Relaxed structures from a DFT study of CH3CH adsorbed on Cu(111)

They can include metastable forms and reference structures, such as a clean host or a free molecule. Learned potentials proposed many of the starting structures, and made any amorphous part.

A slab (C2Cu64H4), relaxed in rev-vdW-DF2 with the first 32 atoms held:
70
Lattice="10.2041 0 0 -5.102 8.837 0 0 0 22.5" pbc="T T F"
Cu 1.276 0.736 6
Cu 3.826 0.736 6
Cu 6.378 0.736 6
Cu 8.929 0.736 6
Cu 0 2.946 6
Cu 2.551 2.946 6
Cu 5.102 2.946 6
Cu 7.653 2.946 6
Cu -1.276 5.155 6
Cu 1.275 5.155 6
Cu 3.826 5.155 6
Cu 6.378 5.155 6
Cu -2.551 7.364 6
Cu 0 7.364 6
Cu 2.551 7.364 6
Cu 5.102 7.364 6
Cu 0 0 8.083
Cu 2.551 0 8.083
Cu 5.102 0 8.083
Cu 7.653 0 8.083
Cu -1.276 2.209 8.083
Cu 1.275 2.209 8.083
Cu 3.826 2.209 8.083
Cu 6.378 2.209 8.083
Cu -2.551 4.418 8.083
Cu 0 4.418 8.083
Cu 2.551 4.418 8.083
Cu 5.102 4.418 8.083
Cu -3.827 6.628 8.083
Cu -1.276 6.628 8.083
Cu 1.276 6.628 8.083
Cu 3.826 6.628 8.083
Cu -0.037 1.485 10.141
Cu 5.078 1.486 10.146
Cu 1.244 3.697 10.149
Cu 3.797 3.701 10.143
Cu -2.577 5.905 10.146
Cu 2.522 5.912 10.138
Cu -3.855 8.112 10.144
Cu 1.249 8.114 10.138
Cu 3.793 8.117 10.145
Cu 2.52 1.489 10.152
Cu 7.616 1.511 10.175
Cu -1.312 3.7 10.153
Cu 6.354 3.7 10.161
Cu -0.047 5.901 10.172
Cu 5.096 5.892 10.171
Cu -1.303 8.12 10.151
Cu 6.329 0.744 12.203
Cu 1.234 0.754 12.212
Cu 3.784 0.755 12.218
Cu 8.888 0.752 12.21
Cu -0.019 2.944 12.187
Cu 5.027 2.944 12.175
Cu 2.509 2.968 12.217
Cu -1.305 5.214 12.241
Cu 1.249 5.177 12.198
Cu 3.788 5.174 12.198
Cu -2.592 7.416 12.206
Cu -0.029 7.396 12.207
Cu 2.514 7.382 12.212
Cu 5.056 7.389 12.208
Cu 7.611 2.94 12.313
Cu 6.364 5.202 12.296
C 7.57 4.377 13.695
H -1.627 4.742 14.053
H 5.745 3.817 14.78
C 6.769 4.169 14.971
H 7.268 3.42 15.612
H 6.71 5.104 15.556

A slab (C2Cu64H4), relaxed in rev-vdW-DF2 with the first 32 atoms held:
70
Lattice="10.2041 0 0 -5.102 8.837 0 0 0 22.5" pbc="T T F"
Cu 1.276 0.736 6
Cu 3.826 0.736 6
Cu 6.378 0.736 6
Cu 8.929 0.736 6
Cu 0 2.946 6
Cu 2.551 2.946 6
Cu 5.102 2.946 6
Cu 7.653 2.946 6
Cu -1.276 5.155 6
Cu 1.275 5.155 6
Cu 3.826 5.155 6
Cu 6.378 5.155 6
Cu -2.551 7.364 6
Cu 0 7.364 6
Cu 2.551 7.364 6
Cu 5.102 7.364 6
Cu 0 0 8.083
Cu 2.551 0 8.083
Cu 5.102 0 8.083
Cu 7.653 0 8.083
Cu -1.276 2.209 8.083
Cu 1.275 2.209 8.083
Cu 3.826 2.209 8.083
Cu 6.378 2.209 8.083
Cu -2.551 4.418 8.083
Cu 0 4.418 8.083
Cu 2.551 4.418 8.083
Cu 5.102 4.418 8.083
Cu -3.827 6.628 8.083
Cu -1.276 6.628 8.083
Cu 1.276 6.628 8.083
Cu 3.826 6.628 8.083
Cu -0.03 1.494 10.142
Cu 5.072 1.49 10.14
Cu -1.312 3.699 10.144
Cu 1.244 3.7 10.139
Cu -2.581 5.908 10.149
Cu -0.033 5.914 10.144
Cu 2.518 5.906 10.143
Cu 3.801 8.115 10.15
Cu 2.54 1.48 10.164
Cu 7.609 1.486 10.165
Cu 3.814 3.687 10.164
Cu 6.338 3.699 10.161
Cu 5.074 5.907 10.152
Cu -3.854 8.117 10.152
Cu -1.31 8.125 10.16
Cu 1.242 8.132 10.164
Cu 1.235 0.757 12.201
Cu 6.344 0.755 12.248
Cu 8.899 0.754 12.202
Cu -0.042 2.967 12.207
Cu 2.477 2.988 12.184
Cu 7.637 2.99 12.204
Cu -1.316 5.178 12.209
Cu 1.236 5.181 12.207
Cu 3.788 5.179 12.201
Cu 6.338 5.185 12.208
Cu -2.598 7.383 12.207
Cu -0.047 7.355 12.204
Cu 2.521 7.38 12.202
Cu 5.064 7.386 12.22
Cu 3.795 0.728 12.303
Cu 5.092 2.977 12.305
C 4.974 1.546 13.706
H 5.896 1.018 14.085
H 3.299 2.498 14.758
C 4.236 1.964 14.969
H 3.994 1.081 15.586
H 4.872 2.623 15.588

A slab (C2Cu64H4), relaxed in rev-vdW-DF2 with the first 32 atoms held:
70
Lattice="10.2041 0 0 -5.102 8.837 0 0 0 22.5" pbc="T T F"
Cu 1.276 0.736 6
Cu 3.826 0.736 6
Cu 6.378 0.736 6
Cu 8.929 0.736 6
Cu 0 2.946 6
Cu 2.551 2.946 6
Cu 5.102 2.946 6
Cu 7.653 2.946 6
Cu -1.276 5.155 6
Cu 1.275 5.155 6
Cu 3.826 5.155 6
Cu 6.378 5.155 6
Cu -2.551 7.364 6
Cu 0 7.364 6
Cu 2.551 7.364 6
Cu 5.102 7.364 6
Cu 0 0 8.083
Cu 2.551 0 8.083
Cu 5.102 0 8.083
Cu 7.653 0 8.083
Cu -1.276 2.209 8.083
Cu 1.275 2.209 8.083
Cu 3.826 2.209 8.083
Cu 6.378 2.209 8.083
Cu -2.551 4.418 8.083
Cu 0 4.418 8.083
Cu 2.551 4.418 8.083
Cu 5.102 4.418 8.083
Cu -3.827 6.628 8.083
Cu -1.276 6.628 8.083
Cu 1.276 6.628 8.083
Cu 3.826 6.628 8.083
Cu -0.034 1.489 10.145
Cu 2.522 1.484 10.144
Cu 7.627 1.486 10.138
Cu 1.239 3.695 10.141
Cu 6.353 3.696 10.146
Cu 2.519 5.907 10.149
Cu 5.072 5.91 10.142
Cu -1.302 8.115 10.146
Cu 3.797 8.122 10.138
Cu 5.074 1.492 10.151
Cu -1.313 3.72 10.175
Cu 3.796 3.698 10.152
Cu -2.575 5.91 10.161
Cu -0.036 5.909 10.153
Cu -3.833 8.101 10.171
Cu 1.229 8.11 10.172
Cu 1.229 0.762 12.208
Cu 3.785 0.788 12.205
Cu 6.348 0.768 12.207
Cu 8.891 0.754 12.212
Cu -0.041 2.961 12.21
Cu 2.51 2.963 12.212
Cu 5.06 2.965 12.218
Cu 7.605 2.954 12.203
Cu 1.256 5.154 12.188
Cu 3.784 5.177 12.217
Cu 6.302 5.153 12.175
Cu -0.029 7.422 12.24
Cu 2.524 7.386 12.198
Cu 5.063 7.384 12.198
Cu -1.316 5.149 12.312
Cu -2.567 7.412 12.297
C -1.362 6.586 13.695
H -0.361 6.965 14.053
H -3.176 5.988 14.779
C -2.159 6.36 14.971
H -1.645 5.621 15.612
H -2.237 7.293 15.556
